Relaxed structures: P63/mmc Hf2S(0001) on P-3m1 CaI2(0001)

7 cells of Hf2S(0001) on 4 of CaI2(0001), with [41-50] along [11-20]; the film is strained by +0.4% and +0.4% in the plane and −0.4% along its normal. The learned potential PET-MAD placed the film on the substrate, for up to three pairs of terminations. DFT then relaxed up to 6 Å on each side of the interface, with the rest of the substrate held and the rest of the film rigid, and the same atoms of each slab alone.

The interface (12 Ca, 28 Hf, 24 I and 14 S atoms), relaxed in r2SCAN+rVV10:
78
Lattice="8.9453 0 0 -4.4726 7.7468 0 0 0 44.8" pbc="T T F"
I 2.234 1.289 7.157
I 6.707 1.289 7.157
I -0.002 5.162 7.157
I 4.471 5.162 7.157
Ca 2.233 3.868 8.924
Ca 6.705 3.868 8.924
Ca -0.004 7.742 8.924
Ca 4.469 7.742 8.924
I -0.001 2.583 10.701
I 4.472 2.583 10.701
I -2.237 6.456 10.701
I 2.236 6.456 10.701
I 2.236 1.291 14.165
I 6.709 1.291 14.165
I 0 5.165 14.165
I 4.473 5.165 14.165
Ca 0 0 15.944
Ca 4.473 0 15.944
Ca -2.236 3.873 15.944
Ca 2.236 3.873 15.944
I 0 2.582 17.723
I 4.473 2.582 17.723
I -2.236 6.456 17.723
I 2.236 6.456 17.723
I 2.268 1.24 21.139
I 4.507 5.162 21.108
I 6.649 1.305 21.159
I -0.041 5.211 21.16
Ca 2.243 3.876 22.82
Ca 4.451 7.739 22.85
Ca 6.699 3.884 22.92
Ca 4.46 0.002 22.998
I 0.035 2.573 24.569
I 2.276 6.431 24.645
I 4.437 2.624 24.735
I -2.292 6.452 24.86
Hf 3.115 0.385 27.841
Hf 0.517 2.578 27.762
Hf 3.61 3.59 27.827
Hf -1.872 4.681 27.844
Hf 1.222 5.807 27.826
Hf 4.253 6.999 27.842
Hf 6.357 1.417 27.898
Hf 1.178 0.693 30.117
Hf 5.026 5.097 30.084
Hf -0.72 6.24 30.134
Hf 4.392 1.798 30.156
Hf -1.35 2.885 30.184
Hf 1.81 3.997 30.175
Hf 2.447 7.314 30.187
S 8.224 1.046 31.919
S 2.461 2.153 31.907
S 5.657 3.281 31.91
S -0.097 4.386 31.917
S 3.118 5.472 31.905
S -2.655 6.584 31.887
S 0.537 7.697 31.925
Hf 1.185 0.683 33.661
Hf 4.38 1.79 33.661
Hf -1.371 2.897 33.661
Hf 1.824 4.003 33.661
Hf 5.019 5.11 33.661
Hf -0.732 6.217 33.661
Hf 2.463 7.323 33.661
Hf 3.103 0.313 36.067
Hf 6.297 1.419 36.067
Hf 0.547 2.526 36.067
Hf 3.741 3.633 36.067
Hf -2.009 4.74 36.067
Hf 1.186 5.846 36.067
Hf 4.38 6.953 36.067
S 8.213 1.049 37.594
S 2.463 2.156 37.594
S 5.657 3.262 37.594
S -0.093 4.369 37.594
S 3.102 5.476 37.594
S -2.649 6.582 37.594
S 0.546 7.689 37.594

The strained slab of P63/mmc Hf2S(0001) alone (28 Hf and 14 S atoms), relaxed in r2SCAN+rVV10:
42
Lattice="8.9453 0 0 -4.4726 7.7468 0 0 0 23.04" pbc="T T F"
Hf 3.115 0.322 6.633
Hf 6.31 1.428 6.633
Hf 0.56 2.535 6.633
Hf 3.754 3.642 6.633
Hf -1.996 4.748 6.633
Hf 1.199 5.855 6.633
Hf 4.393 6.962 6.633
Hf 1.201 0.691 8.952
Hf 4.395 1.798 8.952
Hf -1.355 2.905 8.952
Hf 1.839 4.011 8.952
Hf 5.034 5.118 8.952
Hf -0.716 6.225 8.952
Hf 2.478 7.332 8.952
S 8.226 1.06 10.717
S 2.475 2.167 10.717
S 5.67 3.273 10.717
S -0.081 4.38 10.717
S 3.114 5.487 10.717
S -2.636 6.593 10.717
S 0.558 7.7 10.717
Hf 1.196 0.689 12.47
Hf 4.391 1.796 12.47
Hf -1.36 2.902 12.47
Hf 1.835 4.009 12.47
Hf 5.03 5.116 12.47
Hf -0.721 6.222 12.47
Hf 2.474 7.329 12.47
Hf 3.114 0.319 14.876
Hf 6.309 1.425 14.876
Hf 0.558 2.532 14.876
Hf 3.753 3.639 14.876
Hf -1.998 4.745 14.876
Hf 1.197 5.852 14.876
Hf 4.392 6.959 14.876
S 8.225 1.055 16.403
S 2.474 2.162 16.403
S 5.669 3.268 16.403
S -0.082 4.375 16.403
S 3.113 5.482 16.403
S -2.638 6.588 16.403
S 0.557 7.695 16.403

The interface (12 Ca, 28 Hf, 24 I and 14 S atoms), relaxed in r2SCAN+rVV10:
78
Lattice="8.9453 0 0 -4.4726 7.7468 0 0 0 44.8" pbc="T T F"
I 2.234 1.289 6.987
I 6.707 1.289 6.987
I -0.002 5.162 6.987
I 4.471 5.162 6.987
Ca 2.233 3.868 8.753
Ca 6.705 3.868 8.753
Ca -0.004 7.742 8.753
Ca 4.469 7.742 8.753
I -0.001 2.583 10.53
I 4.472 2.583 10.53
I -2.237 6.456 10.53
I 2.236 6.456 10.53
I 2.236 1.291 13.995
I 6.709 1.291 13.995
I 0 5.165 13.995
I 4.473 5.165 13.995
Ca 0 0 15.774
Ca 4.473 0 15.774
Ca -2.236 3.873 15.774
Ca 2.236 3.873 15.774
I 0 2.582 17.553
I 4.473 2.582 17.553
I -2.236 6.456 17.553
I 2.236 6.456 17.553
I 2.253 1.318 20.991
I 6.727 1.329 21.007
I 0.011 5.194 21.002
I 4.501 5.194 21.002
Ca 0.022 0.033 22.769
Ca 4.484 0.037 22.77
Ca -2.213 3.906 22.789
Ca 2.257 3.899 22.757
I 0.035 2.61 24.548
I 4.486 2.621 24.547
I 2.249 6.48 24.511
I -2.218 6.493 24.551
S 1.105 0.026 28.01
S 4.308 1.118 28.014
S 7.499 2.231 28.014
S 1.757 3.345 28.005
S 4.945 4.449 28.006
S -0.799 5.556 28.01
S 2.392 6.663 28.051
Hf 8.122 0.398 29.549
Hf 2.369 1.5 29.526
Hf 5.563 2.605 29.529
Hf -0.183 3.713 29.527
Hf 3.012 4.815 29.542
Hf -2.743 5.928 29.526
Hf 0.449 7.031 29.549
Hf 6.184 0.759 32.013
Hf 0.437 1.868 32.01
Hf 3.63 2.967 32.01
Hf -2.122 4.078 32.005
Hf 1.073 5.183 32.011
Hf 4.268 6.29 32.011
Hf -1.488 7.398 32.009
S 1.074 0.022 33.753
S 4.269 1.129 33.753
S 7.464 2.236 33.753
S 1.713 3.342 33.753
S 4.908 4.449 33.753
S -0.843 5.556 33.753
S 2.352 6.662 33.753
Hf 6.186 0.761 35.516
Hf 0.436 1.868 35.516
Hf 3.631 2.974 35.516
Hf -2.12 4.081 35.516
Hf 1.075 5.188 35.516
Hf 4.27 6.295 35.516
Hf -1.481 7.401 35.516
Hf 8.102 0.388 37.811
Hf 2.351 1.495 37.811
Hf 5.546 2.601 37.811
Hf -0.205 3.708 37.811
Hf 2.99 4.815 37.811
Hf -2.76 5.921 37.811
Hf 0.434 7.028 37.811

The strained slab of P63/mmc Hf2S(0001) alone (28 Hf and 14 S atoms), relaxed in r2SCAN+rVV10:
42
Lattice="8.9453 0 0 -4.4726 7.7468 0 0 0 23.04" pbc="T T F"
S 1.129 0.019 6.608
S 4.323 1.125 6.608
S 7.518 2.232 6.609
S 1.768 3.339 6.609
S 4.962 4.446 6.609
S -0.788 5.553 6.609
S 2.407 6.659 6.608
Hf 8.136 0.392 8.128
Hf 2.385 1.498 8.128
Hf 5.58 2.605 8.128
Hf -0.171 3.712 8.129
Hf 3.024 4.819 8.128
Hf -2.726 5.925 8.128
Hf 0.469 7.032 8.128
Hf 6.202 0.758 10.605
Hf 0.451 1.865 10.605
Hf 3.646 2.972 10.605
Hf -2.105 4.079 10.605
Hf 1.09 5.185 10.605
Hf 4.285 6.292 10.605
Hf -1.466 7.399 10.605
S 1.092 0.023 12.347
S 4.287 1.129 12.347
S 7.481 2.236 12.347
S 1.731 3.343 12.347
S 4.925 4.45 12.347
S -0.825 5.556 12.347
S 2.37 6.663 12.347
Hf 6.204 0.762 14.11
Hf 0.454 1.868 14.11
Hf 3.648 2.975 14.11
Hf -2.102 4.082 14.11
Hf 1.092 5.189 14.11
Hf 4.287 6.295 14.11
Hf -1.463 7.402 14.11
Hf 8.119 0.389 16.406
Hf 2.369 1.495 16.406
Hf 5.563 2.602 16.406
Hf -0.187 3.709 16.406
Hf 3.008 4.815 16.406
Hf -2.743 5.922 16.406
Hf 0.452 7.029 16.406
